Relaxed structures: amorphous SiO2/HfO2 with an oxide layer of 50% Nd and 50% Ra

Each slab has the added oxide between SiO2 below and HfO2 above. Learned potentials melted, quenched and relaxed it. DFT then relaxed only its middle, for up to 12 steps.

A slab (Hf24Nd4O106Ra4Si24), relaxed in r2SCAN:
162
Lattice="10.5 0 0 0 10.5 0 0 0 30" pbc="T T F"
O 5.556 5.339 5.496
O 2.915 6.08 5.523
O 3.831 10.454 5.535
O 4.749 7.971 5.617
O 6.627 9.704 5.639
O 1.243 9.675 5.77
O 7.293 3.114 6.048
Si 4.431 6.442 6.001
O 9.223 9.119 6.038
Si 5.069 9.499 6.075
O 1.045 4.351 6.157
O 0.517 7.113 6.155
Si 2.395 0.167 6.333
O 1.891 1.73 6.388
Si 1.555 5.878 6.412
O 9.864 2.401 6.459
Si 6.113 4.17 6.494
Si 0.204 8.68 6.546
Si 7.862 9.688 6.716
Si 0.844 2.901 6.893
Si 8.362 2.306 7.025
O 4.822 3.277 6.967
O 8.015 0.734 7.205
O 4.457 6.346 7.615
O 5.171 9.845 7.674
O 6.718 4.893 7.833
O 2.683 10.059 7.82
O 7.599 8.615 7.931
O 1.917 5.953 7.993
O 0.293 8.938 8.153
Si 4.509 2.993 8.546
O 8.348 3.036 8.496
O 0.941 3.118 8.506
O 3.85 1.557 8.745
Si 3.371 5.82 8.678
Si 4.021 10.445 8.656
Si 7.117 3.914 9.077
O 3.652 4.265 9.096
O 5.895 2.923 9.383
Si 7.628 8.72 9.583
Si 10.335 3.403 9.656
Si 0.164 8.86 9.745
O 10.335 4.982 9.832
O 3.433 6.823 9.942
O 7.232 7.192 9.967
O 3.945 9.525 9.982
O 9.116 9.064 10.076
O 0.591 7.388 10.239
O 7.635 4.635 10.373
O 6.767 9.8 10.443
O 1.054 10.007 10.456
O 10.18 2.424 10.814
Si 3.652 8.165 10.862
Si 0.133 6.074 11.055
Si 7.656 6.099 11.068
O 9.129 6.389 11.652
O 4.889 7.859 11.796
O 2.431 8.418 11.901
Si 1.599 9.829 12.01
Si 6.933 10.097 12.101
O 1.028 5.566 12.24
O 6.624 6.022 12.276
O 8.356 0.364 12.376
Ra 1.844 2.977 12.38
O 2.549 0.446 12.602
O 5.682 0.357 12.709
O 7.138 8.568 12.77
Si 5.985 7.404 12.873
O 0.221 9.643 12.889
Si 9.566 0.21 13.47
O 10.254 1.601 13.912
O 5.428 7.103 14.311
Ra 9.701 7.235 14.358
Nd 4.18 0.618 14.486
O 2.923 2.513 14.723
O 8.933 9.881 14.714
O 7.882 5.642 15.076
Ra 7.729 3.137 15.498
Ra 3.002 5.984 15.647
O 6.184 0.442 15.849
Nd 0.997 1.986 15.928
O 2.321 10.451 15.915
Hf 6.438 6.535 16.08
O 5.446 4.754 16.225
O 10.39 3.964 16.421
Hf 7.846 10.034 16.425
O 1.344 7.998 16.5
O 7.956 8.004 16.468
O 4.729 7.679 16.626
O 9.269 1.042 16.811
Si 1.976 9.369 17.044
O 3.268 9.407 18.129
O 3.494 2.204 18.238
O 0.859 9.826 18.222
Nd 4.877 4.121 18.349
O 0.966 5.823 18.349
O 6.261 6.315 18.288
Nd 9.912 7.606 18.319
O 6.167 2.083 18.365
O 0.86 2.299 18.36
Hf 10.281 4.179 18.401
O 3.537 6.02 18.365
O 8.637 9.681 18.38
O 5.94 9.493 18.473
Hf 4.688 7.711 18.595
Hf 4.709 0.656 18.744
O 8.793 5.507 18.749
Hf 9.816 0.863 18.827
O 8.866 2.757 18.979
Hf 2.186 2.413 19.941
Hf 2.195 5.916 19.937
Hf 7.248 2.308 20.029
Hf 7.321 6.114 19.982
Hf 2.028 9.409 20.043
Hf 7.325 9.421 19.996
O 3.247 4.127 20.126
O 3.247 7.781 20.145
O 8.462 7.763 20.118
O 3.272 0.593 20.198
O 8.437 0.655 20.335
O 6.366 4.204 20.31
O 0.725 7.776 20.347
O 0.695 0.67 20.446
O 0.708 4.127 20.371
O 5.941 7.7 20.438
O 5.891 0.688 20.463
O 1.867 2.439 22.098
O 7.117 2.439 22.096
O 1.868 5.94 22.101
O 7.118 5.941 22.098
O 1.871 9.434 22.103
O 7.119 9.437 22.099
O 4.59 2.447 22.292
O 9.84 2.438 22.291
O 9.841 5.942 22.294
O 4.589 5.95 22.294
O 4.59 9.445 22.294
O 9.842 9.439 22.294
Hf 0.456 0.69 22.581
Hf 5.706 0.695 22.58
Hf 0.455 4.191 22.581
Hf 5.705 4.198 22.58
Hf 0.459 7.691 22.586
Hf 5.708 7.696 22.582
Hf 3.12 2.446 23.682
Hf 8.368 2.439 23.681
Hf 3.12 5.946 23.686
Hf 8.371 5.94 23.683
Hf 3.123 9.444 23.687
Hf 8.371 9.439 23.683
O 1.825 0.696 24.056
O 4.266 0.697 24.105
O 7.073 0.694 24.055
O 9.515 0.689 24.105
O 1.824 4.196 24.056
O 4.266 4.197 24.106
O 7.074 4.194 24.055
O 9.515 4.188 24.104
O 1.829 7.69 24.061
O 4.272 7.698 24.113
O 7.079 7.691 24.056
O 9.52 7.691 24.111

A slab (Hf24Nd4O106Ra4Si24), relaxed in r2SCAN:
162
Lattice="10.5 0 0 0 10.5 0 0 0 29" pbc="T T F"
O 7.792 6.409 5.015
O 9.318 0.576 5.128
O 5.131 6.697 5.123
O 4.4 3.028 5.205
O 6.5 4.325 5.168
O 0.735 9.336 5.152
O 9.634 3.344 5.299
O 1.735 3.892 5.39
O 2.828 7.731 5.412
O 7.236 1.981 5.453
O 10.344 5.91 5.506
Si 6.416 5.857 5.589
Si 8.843 1.992 5.788
Si 5.953 2.95 5.77
O 9.013 8.357 5.768
Si 0.259 4.372 5.909
Si 9.833 9.723 5.865
Si 9.035 6.769 5.97
Si 2.049 9.017 6.01
Si 3.193 3.701 6.118
O 2.794 10.474 6.117
Si 3.943 6.858 6.225
O 3.531 5.275 6.599
O 3.059 2.506 7.24
O 6.294 5.914 7.219
O 9.304 1.963 7.357
O 5.747 2.725 7.359
Si 2.815 0.906 7.47
O 0.318 4.396 7.537
O 8.743 6.346 7.543
O 4.352 7.884 7.462
O 1.593 8.544 7.492
O 9.842 10.011 7.465
Si 10.226 0.905 8.191
O 1.346 0.961 8.161
Si 7.461 5.685 8.321
O 3.918 0.04 8.355
O 7.516 4.09 8.638
Si 4.267 8.97 8.681
Si 6.149 3.226 8.849
O 1.44 6.376 9.026
Si 1.531 7.997 9.022
Si 0.671 4.901 9.057
O 5.679 9.078 9.403
O 5.014 4.07 9.555
O 3.026 8.392 9.64
O 6.596 1.936 9.732
O 9.835 0.675 9.76
O 9.793 5.228 9.818
O 7.464 6.416 9.774
O 1.463 3.78 9.936
O 0.371 8.78 9.858
O 8.161 9.089 10.173
Si 9.625 9.632 10.522
Si 8.708 5.988 10.724
Si 6.609 9.089 10.758
Nd 3.513 4.11 11.211
Si 6.274 1.588 11.268
Nd 0.9 1.658 11.391
O 6.609 0.046 11.524
O 4.67 1.817 11.528
O 9.399 7.224 11.524
O 2.651 0.078 11.832
O 8.291 4.91 11.842
O 5.977 8.059 11.763
O 9.833 10.152 12.062
Nd 3.635 8.028 12.238
O 7.056 2.533 12.305
O 3.671 5.869 12.291
Si 3.611 1.11 12.616
O 10.25 3.06 12.623
O 1.337 7.621 12.691
O 2.651 2.416 12.899
Si 9.345 4.334 12.936
Si 10.344 7.17 12.868
O 10.287 5.586 13.393
O 4.403 0.553 13.898
Si 7.319 2.639 13.925
Hf 8.862 9.933 14.046
O 9.637 7.989 14.075
O 8.38 3.914 14.184
O 8.223 1.339 14.267
O 7.139 9.136 14.289
O 3.892 8.267 14.49
O 6.019 3.037 14.716
Hf 5.35 9.442 15.099
Ra 1.726 6.911 15.464
Ra 0.09 2.54 15.646
Ra 7.664 6.498 15.602
Nd 4.177 2.238 15.735
O 9.77 10.232 15.803
O 2.495 4.141 15.97
O 5.662 0.435 16.433
O 2.612 0.754 16.637
O 9.865 5.312 16.628
O 5.897 8.275 16.638
O 8.316 8.361 17.728
O 1.013 8.652 17.767
Hf 9.722 9.796 17.752
O 8.16 3.091 17.86
O 4.283 3.37 17.883
Hf 2.497 4.343 17.887
Hf 6.281 9.784 18.045
O 0.75 3.456 18.104
Hf 2.534 10.127 18.24
Hf 9.29 4.682 18.341
O 4.319 9.384 18.308
O 2.249 6.236 18.363
O 8.172 0.368 18.497
O 0.467 0.653 18.619
O 7.586 5.842 18.569
O 5.896 1.016 19.226
Ra 4.799 6.729 19.17
Hf 7.731 2.103 19.467
Hf 8.249 7.444 19.542
Hf 1.034 7.507 19.511
O 2.843 1.119 19.567
Hf 4.511 2.35 19.606
O 9.977 6.152 19.617
Hf 1.023 2.202 19.663
O 6.548 8.589 19.864
O 9.85 8.752 19.94
O 2.675 3.605 19.999
O 9.637 3.14 20.056
O 6.215 3.434 20.087
O 2.508 8.7 20.061
O 0.987 2.232 21.699
O 4.484 2.233 21.699
O 7.985 2.234 21.701
O 0.987 7.484 21.691
O 4.488 7.485 21.691
O 7.989 7.485 21.692
O 0.987 4.759 21.889
O 4.484 4.759 21.886
O 7.986 4.761 21.888
O 0.987 10.011 21.889
O 4.492 10.012 21.888
O 7.99 10.014 21.885
Hf 2.735 3.642 22.181
Hf 6.234 3.645 22.178
Hf 9.735 3.644 22.18
Hf 2.739 8.896 22.171
Hf 6.24 8.896 22.172
Hf 9.737 8.896 22.174
Hf 0.988 0.979 23.282
Hf 4.489 0.98 23.282
Hf 7.989 0.98 23.282
Hf 0.988 6.232 23.276
Hf 4.486 6.232 23.274
Hf 7.987 6.233 23.276
O 2.736 7.525 23.644
O 6.237 7.528 23.646
O 9.74 7.526 23.648
O 2.735 2.272 23.657
O 6.232 2.277 23.655
O 9.739 2.275 23.655
O 2.737 5.082 23.706
O 6.235 5.087 23.7
O 9.736 5.085 23.703
O 2.74 10.33 23.701
O 6.242 10.333 23.704
O 9.735 10.331 23.706

A slab (Hf24Nd4O106Ra4Si24), relaxed in r2SCAN:
162
Lattice="10.5 0 0 0 10.5 0 0 0 30" pbc="T T F"
O 3.676 7.601 5.329
O 5.307 5.463 5.544
O 3.082 10.198 5.462
O 2.122 2.226 5.625
O 2.661 4.949 5.619
O 0.123 4.007 5.82
O 5.762 9.239 5.835
Si 3.829 6.07 5.926
Si 4.127 9.036 6.008
O 0.396 0.261 6.053
O 7.866 4.524 6.077
O 7.292 7.121 6.069
O 8.358 9.813 6.132
Si 1.979 0.696 6.201
O 8.884 2.026 6.178
Si 1.704 3.715 6.182
Si 6.698 5.622 6.425
Si 9.169 3.607 6.503
Si 7.172 8.71 6.501
Si 9.377 0.523 6.631
O 3.804 6.419 7.508
O 4.008 9.13 7.624
O 2.336 0.606 7.796
O 1.901 3.538 7.785
O 6.119 5.39 7.976
O 9.402 3.874 8.088
O 7.287 8.563 8.135
O 9.405 0.626 8.258
O 8.967 6.445 8.371
Si 3.455 10.267 8.62
Si 4.685 5.792 8.7
Si 9.754 5.168 8.993
O 0.86 5.498 9.045
Si 8.414 7.812 9.046
O 4.608 0.813 9.142
Si 2.034 4.356 9.164
O 9.716 8.762 9.233
O 3.616 4.725 9.351
O 2.768 9.199 9.611
Si 9.787 10.336 9.599
O 5.051 6.775 9.961
O 0.736 0.105 10.267
O 9.102 4.939 10.435
O 1.533 3.549 10.489
O 7.781 7.638 10.487
O 8.722 0.265 10.745
Si 4.656 0.296 10.861
O 5.254 9.28 10.852
Si 1.929 9.705 10.877
Si 5.092 7.715 11.287
O 3.111 0.176 11.537
O 1.435 8.356 11.635
O 5.487 1.182 11.92
Si 1.225 4.088 11.996
Si 8.84 4.97 12.031
O 2.02 5.532 12.08
Si 7.862 7.708 12.089
O 3.771 7.478 12.211
Si 8.894 0.113 12.348
O 6.28 7.451 12.403
Si 2.187 7.132 12.476
O 7.655 4.153 12.62
O 10.267 4.405 12.608
O 8.848 6.537 12.584
O 8.496 9.067 12.704
O 10.401 0.511 12.799
O 1.592 2.762 12.878
O 7.864 1.077 13.12
Si 6.234 1.104 13.418
Si 0.753 1.581 13.737
O 1.775 7.373 13.986
O 6.049 2.424 14.31
O 5.827 10.356 14.341
O 1.899 0.818 14.544
O 10.22 2.201 14.779
Ra 3.552 3.125 14.805
Nd 8.237 3.307 14.752
Ra 3.483 9.314 14.853
Nd 0.059 6.462 15.406
O 8.625 5.356 15.48
O 1.6 4.99 15.728
Ra 6.559 6.414 16.614
Nd 6.372 0.504 16.792
O 4.178 1.333 16.833
Ra 0.276 0.457 16.864
O 7.851 2.276 16.908
O 4.196 8.014 17.037
O 4.309 4.203 17.09
O 0.988 7.654 17.216
O 7.477 8.878 17.25
Nd 2.855 5.991 17.26
Hf 3.995 2.635 18.308
O 2.055 1.807 18.599
O 6.754 4.785 18.681
O 9.684 1.821 18.841
O 5.935 2.122 18.769
Hf 7.852 3.053 18.83
O 2.334 9.64 18.848
O 9.577 4.347 18.948
O 2.272 4.394 18.927
O 9.32 7.162 18.875
Hf 4.227 8.643 18.944
O 5.832 9.996 18.9
O 9.594 9.655 18.989
Hf 0.656 8.242 19.168
Hf 7.744 8.457 19.227
O 5.779 7.33 19.284
Hf 0.675 3.1 19.425
O 2.939 7.112 19.408
O 4.037 1.718 20.329
Hf 2.391 0.468 20.433
O 7.732 1.696 20.436
Hf 6.193 5.63 20.418
Hf 9.386 5.765 20.431
Hf 9.47 0.528 20.493
Hf 5.873 0.758 20.46
Hf 2.416 5.585 20.564
O 0.687 6.816 20.566
O 7.744 6.937 20.754
O 0.735 1.675 20.858
O 4.303 4.814 20.863
O 0.739 9.61 20.932
O 4.165 9.674 20.892
O 7.715 9.718 20.876
O 0.722 4.374 21.012
O 7.773 4.365 20.966
O 2.48 0.343 22.6
O 5.98 0.346 22.595
O 9.471 0.345 22.597
O 2.482 5.595 22.605
O 5.984 5.598 22.606
O 9.473 5.596 22.608
O 2.484 3.066 22.793
O 5.981 3.069 22.799
O 9.479 3.07 22.796
O 2.483 8.316 22.796
O 5.986 8.316 22.799
O 9.482 8.316 22.796
Hf 0.733 4.183 23.085
Hf 4.233 4.183 23.087
Hf 7.731 4.186 23.09
Hf 0.732 9.431 23.081
Hf 4.235 9.43 23.08
Hf 7.732 9.432 23.08
Hf 2.482 1.593 24.183
Hf 5.981 1.592 24.183
Hf 9.479 1.595 24.182
Hf 2.483 6.846 24.188
Hf 5.984 6.845 24.193
Hf 9.482 6.846 24.192
O 0.725 0.298 24.553
O 4.234 0.296 24.553
O 7.727 0.299 24.554
O 0.733 2.739 24.605
O 4.23 2.738 24.612
O 7.73 2.741 24.613
O 0.733 5.549 24.56
O 4.233 5.548 24.562
O 7.73 5.549 24.57
O 0.733 7.992 24.611
O 4.233 7.99 24.61
O 7.735 7.994 24.615

A slab (Hf24Nd4O106Ra4Si24), relaxed in r2SCAN:
162
Lattice="10.5 0 0 0 10.5 0 0 0 30" pbc="T T F"
O 2.317 4.683 5.323
O 4.77 3.497 5.517
O 10.159 4.002 5.486
O 4.715 6.122 5.594
O 7.372 3.883 5.875
Si 3.841 4.795 5.916
O 1.594 2.268 6.097
Si 1.159 3.825 6.112
O 6.919 7.622 6.128
O 6.469 1.469 6.349
Si 6.066 3.047 6.4
Si 8.874 3.632 6.437
O 2.811 0.039 6.47
O 8.157 9.908 6.47
Si 5.41 7.195 6.604
O 8.982 2.022 6.731
O 4.389 8.449 6.672
O 9.612 7.793 6.884
Si 7.846 0.887 7.026
Si 8.081 8.376 7.011
Si 2.26 1.358 7.246
Si 3.17 9.232 7.363
O 3.602 4.779 7.515
O 1.856 8.238 7.529
O 1.033 4.197 7.699
O 8.996 4.578 7.76
O 5.712 3.369 7.972
Si 0.318 7.854 8.005
O 3.384 2.216 8.058
O 5.585 6.609 8.119
O 1.217 0.791 8.349
Si 4.162 3.597 8.457
O 7.768 0.681 8.612
Si 10.361 4.846 8.613
O 7.567 8.204 8.571
O 3.718 9.927 8.739
O 0.245 6.421 8.778
O 10.392 9.069 8.981
Si 6.752 6.942 9.226
O 7.522 5.579 9.668
Si 0.797 10.265 9.652
O 7.376 2.911 9.899
O 5.697 0.654 10.047
Si 7.171 1.309 9.967
O 4.049 4.113 9.956
O 9.785 4.199 10.003
Si 4.305 10.355 10.191
O 3.054 6.658 10.276
Si 8.111 4.264 10.412
O 1.84 9.176 10.369
O 6.336 7.547 10.668
O 0.258 0.696 10.84
Si 3.229 5.143 10.94
Si 2.87 8.107 10.981
O 4.28 8.943 11.017
O 3.396 0.855 11.094
O 7.968 0.898 11.326
O 1.827 4.503 11.308
Nd 0.373 2.887 11.74
O 8.598 8.73 11.726
O 8.178 4.237 11.994
Si 7.101 8.073 11.983
O 4.233 5.311 12.208
Si 8.064 10.177 12.375
O 2.441 7.777 12.518
Si 3.456 1.055 12.719
O 6.565 9.505 12.659
O 2.046 1.796 13.082
O 6.974 6.937 13.108
O 4.763 1.656 13.343
Hf 5.226 6.18 13.6
O 3.11 10.073 13.571
O 8.826 0.105 13.714
O 10.073 2.966 13.856
Si 2.859 8.471 13.923
Nd 0.626 0.202 14.008
Nd 7.829 3.513 14.185
O 4.109 7.608 14.531
O 5.789 4.916 14.877
O 1.525 8.568 14.852
O 1.058 1.503 15.821
Nd 0.726 3.899 15.753
Ra 4.376 1.508 15.899
O 7.029 2.136 15.903
O 1.516 6.061 15.952
O 8.918 4.075 16.194
Ra 7.61 9.818 16.219
O 10.4 9.785 16.44
O 9.04 7.383 16.47
Hf 0.557 7.636 16.552
O 2.892 3.405 16.941
Si 0.298 0.744 17.023
Ra 4.095 5.913 17.049
O 3.797 9.699 17.182
O 9.371 1.402 17.436
Hf 7.964 2.894 17.453
O 0.59 3.679 18.119
O 7.115 4.806 18.247
Hf 8.421 6.752 18.249
O 1.545 8.312 18.238
O 1.315 0.832 18.309
O 10.485 6.263 18.37
O 6.619 7.772 18.381
O 6.726 1.278 18.51
Hf 2.352 2.799 18.745
Hf 2.839 9.888 18.767
O 3.772 1.395 19.091
O 9.205 8.388 19.236
O 3.591 4.314 19.425
O 8.812 3.254 19.609
O 3.868 7.159 19.587
Hf 10.47 4.512 19.768
Hf 0.476 7.815 19.881
Hf 5.543 0.972 20.006
Ra 9.27 0.541 20.122
Hf 5.657 8.109 20.054
O 4.363 9.663 20.052
Hf 7.288 4.464 20.212
O 8.816 5.812 20.179
O 1.172 3.054 20.579
O 1.135 9.532 20.619
Hf 3.606 5.618 20.743
O 1.396 6.064 20.691
O 6.661 9.813 20.718
O 6.229 2.779 20.764
O 5.91 6.083 20.754
O 2.609 0.983 22.364
O 7.861 0.976 22.372
O 2.607 4.484 22.369
O 7.858 4.481 22.372
O 2.603 7.991 22.366
O 7.855 7.98 22.371
O 0.084 0.983 22.559
O 5.335 0.982 22.565
O 0.082 4.484 22.56
O 5.335 4.483 22.566
O 0.079 7.985 22.56
O 5.33 7.983 22.563
Hf 1.2 2.734 22.85
Hf 1.199 9.734 22.848
Hf 6.45 2.732 22.858
Hf 1.196 6.236 22.851
Hf 6.447 6.234 22.857
Hf 6.448 9.732 22.856
Hf 3.862 0.981 23.95
Hf 9.117 0.98 23.952
Hf 3.863 4.482 23.953
Hf 9.115 4.481 23.953
Hf 3.86 7.984 23.951
Hf 9.113 7.982 23.953
O 2.571 2.735 24.321
O 7.824 2.734 24.327
O 2.567 6.238 24.322
O 7.821 6.234 24.326
O 2.57 9.739 24.322
O 7.821 9.731 24.329
O 5.011 2.732 24.378
O 10.264 2.731 24.373
O 5.008 6.233 24.379
O 10.261 6.233 24.375
O 5.011 9.73 24.378
O 10.263 9.733 24.375

A slab (Hf24Nd4O106Ra4Si24), relaxed in r2SCAN:
162
Lattice="10.5 0 0 0 10.5 0 0 0 30" pbc="T T F"
O 1.498 8.148 5.269
O 4.139 8.991 5.398
O 9.318 9.075 5.371
O 6.758 9.815 5.638
O 3.448 6.298 5.689
Si 2.994 7.885 5.872
Si 0.307 8.926 6.06
O 0.81 10.486 6.163
Si 5.265 9.789 6.324
Si 8.231 9.89 6.297
O 5.073 0.924 6.499
O 8.931 0.849 6.688
O 4.364 3.748 6.729
O 0.397 2.699 6.941
Si 3.603 5.219 6.949
Si 0.012 1.104 7.051
Si 4.455 2.186 7.336
O 2.082 4.79 7.38
O 2.952 1.601 7.534
O 2.825 8.132 7.479
O 10.45 8.149 7.478
O 5.263 8.869 7.702
O 8.076 9.159 7.73
Si 1.056 3.74 8.05
O 4.382 6.175 8.057
O 8.307 6.559 8.149
Si 4.171 7.804 8.338
Si 9.045 8.014 8.308
O 0.596 0.721 8.549
O 5.297 2.321 8.735
O 6.665 4.502 8.85
Si 2.056 1.378 8.867
O 10.365 4.466 8.856
O 1.796 2.925 9.261
Si 7.603 5.737 9.396
Si 6.02 3.303 9.774
O 9.337 8.201 9.866
O 4.112 8.285 9.86
O 2.858 0.599 9.989
O 6.749 6.776 10.354
Si 10.167 4.634 10.493
O 8.639 5.175 10.508
O 5.624 10.426 10.517
O 6.97 2.283 10.627
O 8.187 10.461 10.703
O 5.019 4.009 10.821
Si 4.721 9.184 11.035
O 0.656 5.776 11.087
Si 8.974 9.127 11.106
Si 6.862 0.765 11.215
O 10.241 3.315 11.449
Si 3.02 0.755 11.574
O 2.512 4.14 11.721
O 3.264 6.634 11.724
O 10.362 9.533 11.785
Si 6.814 7.23 11.914
Si 4.01 3.65 12.043
Si 2.015 5.689 12.007
O 3.599 9.822 12.034
O 3.939 1.975 12.084
O 5.578 8.31 12.101
O 8.113 8.234 12.197
O 1.609 0.959 12.294
Si 0.317 0.158 12.818
O 6.738 0.682 12.82
O 9.706 1.294 13.11
Si 10.134 2.924 13.051
O 6.53 6.294 13.158
O 4.463 4.136 13.494
O 1.718 5.982 13.59
O 9.112 3.895 13.806
Nd 4.197 6.788 13.788
O 0.941 3.046 13.995
O 0.816 9.831 14.112
Nd 6.986 9.734 14.46
Ra 3.022 1.893 14.887
Ra 6.844 4.289 14.923
O 4.874 8.896 14.947
Nd 0.306 5.111 15.153
Si 0.262 9.237 15.514
O 9.159 9.532 15.67
O 4.579 5.832 15.861
O 0.505 7.653 15.903
O 8.75 5.753 16.04
O 6.011 0.525 16.286
O 2.006 4.106 16.419
O 1.266 9.936 16.6
O 4.72 2.982 16.88
Hf 4.966 9.22 16.892
Hf 3.719 4.67 17.084
O 6.567 8.273 17.157
Nd 8.657 7.345 17.431
Ra 9.819 1.266 17.544
O 3.459 8.11 17.667
Hf 1.468 8.036 17.771
Hf 5.9 1.722 17.958
O 7.318 3.216 18.258
O 0.513 6.289 18.258
O 4.485 0.216 18.612
O 10.404 9.058 18.607
O 7.472 0.578 18.726
O 3.982 5.099 19.029
O 7.843 5.885 19.276
O 0.75 0.837 19.699
O 0.589 3.873 19.665
O 5.265 2.415 19.94
O 1.857 7.735 19.879
Hf 7.694 3.938 20.038
Hf 0.716 5.844 20.221
O 7.36 8.598 20.196
Ra 4.451 7.648 20.252
Hf 0.633 9.344 20.437
Hf 3.997 0.819 20.523
Hf 7.626 0.093 20.562
O 8.875 2.334 20.556
Hf 4.078 4.005 20.625
Hf 0.496 2.36 20.839
O 2.753 2.423 20.81
O 9.995 7.535 20.768
Hf 8.174 6.97 20.892
O 6 4.744 21.143
O 2.442 5.137 21.22
O 9.295 5.057 21.19
O 2.548 10.026 21.167
O 5.715 10.385 21.215
O 9.441 10.133 21.27
O 0.67 1.088 22.831
O 4.155 1.08 22.825
O 7.675 1.082 22.83
O 0.672 6.337 22.825
O 4.172 6.333 22.829
O 7.653 6.336 22.83
O 0.666 3.814 23.028
O 4.165 3.804 23.012
O 7.66 3.81 23.018
O 0.67 9.06 23.018
O 4.168 9.056 23.02
O 7.672 9.06 23.028
Hf 2.418 4.927 23.309
Hf 5.91 4.929 23.313
Hf 9.413 4.925 23.311
Hf 2.419 10.178 23.311
Hf 5.918 10.171 23.309
Hf 9.422 10.179 23.317
Hf 0.666 2.341 24.414
Hf 4.162 2.34 24.406
Hf 7.663 2.343 24.409
Hf 0.67 7.593 24.408
Hf 4.168 7.59 24.413
Hf 7.667 7.589 24.414
O 2.414 1.049 24.786
O 5.913 1.049 24.773
O 9.42 1.051 24.788
O 2.42 3.492 24.837
O 5.91 3.49 24.837
O 9.409 3.49 24.836
O 2.42 6.3 24.78
O 5.913 6.297 24.791
O 9.415 6.3 24.777
O 2.417 8.742 24.838
O 5.917 8.739 24.84
O 9.422 8.74 24.84

A slab (Hf24Nd4O106Ra4Si24), relaxed in r2SCAN:
162
Lattice="10.5 0 0 0 10.5 0 0 0 30" pbc="T T F"
O 9.98 6.447 5.314
O 8.835 9.25 5.335
O 8.344 1.584 5.741
O 1.002 4.284 5.66
Si 9.176 7.733 5.953
O 4.013 0.08 6.116
O 3.7 4.014 6.078
O 8.813 4.104 6.056
O 7.734 7.048 6.145
O 5.351 8.254 6.108
O 2.123 1.965 6.181
Si 10.143 5.045 6.155
Si 8.335 0.041 6.264
O 6.27 3.27 6.326
Si 2.203 3.553 6.486
O 1.362 9.98 6.54
Si 7.845 2.907 6.577
O 6.756 10.362 6.603
O 5.545 5.747 6.696
Si 5.262 9.753 6.732
Si 2.582 0.539 6.768
Si 6.294 7.138 6.826
Si 5.084 4.227 6.894
O 10.095 8.07 7.249
O 9.394 0.018 7.519
Si 0.196 9.522 7.605
O 10.331 5.324 7.757
O 1.98 3.914 8.074
O 7.871 2.614 8.192
O 4.989 9.603 8.319
O 2.798 0.661 8.367
O 6.611 7.559 8.373
O 4.756 4.007 8.464
Si 0.583 4.335 8.804
O 10.26 2.956 8.976
O 0.914 9.46 9.053
Si 3.958 10.341 9.336
O 4.239 6.501 9.366
Si 8.734 2.812 9.521
Si 4.882 5.023 9.724
Si 5.726 7.236 9.719
O 8.5 4.364 9.913
O 3.142 9.197 10.148
O 6.274 5.739 10.201
O 4.401 1.034 10.271
O 1.076 4.857 10.256
Nd 2.573 2.296 10.483
Si 1.576 9.461 10.521
O 8.614 1.693 10.616
O 5.616 8.313 10.905
O 4.457 4.089 11.001
O 8.558 6.461 11.221
O 0.877 8.206 11.257
O 1.522 0.336 11.405
Si 8.394 4.806 11.485
O 7.102 3.798 11.825
Si 0.794 4.571 11.887
O 9.773 4.042 12.047
Si 5.539 3.745 12.241
O 1.791 3.399 12.3
O 6.873 10.146 12.343
Si 5.971 8.868 12.432
O 5.37 2.18 12.639
Nd 8.016 1.427 12.733
O 0.986 5.994 12.676
Si 8.249 6.943 12.735
Si 0.676 7.586 12.721
O 6.849 7.644 13.046
O 9.565 7.807 13.229
O 8.194 5.433 13.312
O 5.283 4.508 13.623
O 4.747 9.077 13.551
O 1.445 8.452 13.806
Nd 1.469 0.342 14.139
O 9.577 0.077 14.221
Hf 5.234 2.428 14.639
O 3.198 2.232 14.665
O 7.26 2.732 14.762
Si 4.718 9.715 15.104
O 5.623 0.533 15.183
Nd 7.143 5.034 15.278
Hf 9.542 8.73 15.295
O 7.88 7.282 15.499
O 3.179 9.967 15.611
O 10.462 6.937 15.909
O 4.936 3.891 16.122
Ra 2.643 7.206 16.085
O 0.637 9.558 16.101
O 5.275 8.601 16.202
Hf 2.51 3.155 16.271
O 9.101 4.564 16.34
O 1.292 4.732 16.256
O 1.241 1.7 16.365
Si 10.364 5.491 16.635
Ra 8.83 1.744 16.706
O 8.412 9.373 16.876
Hf 6.962 8.01 17.05
Hf 1.775 10.411 17.529
O 6.485 5.932 17.726
O 3.406 2.973 18.027
Hf 5.27 4.085 18.087
O 6.328 2.269 18.233
O 10.482 5.882 18.262
O 3.781 5.619 18.395
O 1.966 8.668 18.393
O 3.343 0.518 18.634
O 0.163 0.576 18.657
O 7.113 8.085 19.099
O 9.665 3.399 19.322
Ra 10.009 8.573 19.605
O 6.925 4.26 19.676
Hf 6.913 6.231 19.85
Hf 3.323 2.006 19.915
Hf 0.007 5.039 20.012
Ra 4.181 8.927 19.956
O 4.605 3.619 20.131
O 1.727 3.677 20.112
Hf 10.42 1.832 20.16
Hf 6.742 2.323 20.155
Hf 3.287 5.179 20.192
O 8.512 1.234 20.611
O 8.811 6.126 20.632
O 5.13 1.12 20.672
O 1.595 6.247 20.677
O 5.068 6.301 20.698
O 1.705 1.047 20.767
O 3.371 2.431 22.334
O 6.875 2.435 22.336
O 10.372 2.432 22.33
O 3.386 7.685 22.341
O 6.882 7.686 22.346
O 10.377 7.681 22.343
O 3.377 5.161 22.528
O 6.877 5.162 22.536
O 10.377 5.16 22.529
O 3.377 10.409 22.531
O 6.878 10.412 22.537
O 10.377 10.407 22.525
Hf 1.626 1.026 22.815
Hf 5.126 1.027 22.822
Hf 8.629 1.027 22.818
Hf 1.628 6.277 22.823
Hf 5.129 6.278 22.828
Hf 8.629 6.28 22.828
Hf 3.373 3.691 23.915
Hf 6.876 3.692 23.92
Hf 10.375 3.69 23.913
Hf 3.378 8.943 23.922
Hf 6.879 8.944 23.927
Hf 10.379 8.945 23.921
O 1.624 2.401 24.284
O 5.124 2.401 24.289
O 8.626 2.403 24.287
O 1.626 4.841 24.344
O 8.628 4.842 24.348
O 1.631 7.652 24.292
O 5.129 7.654 24.297
O 8.629 7.653 24.3
O 1.625 10.094 24.346
O 8.632 10.095 24.348
O 5.123 4.84 24.351
O 5.125 10.094 24.351
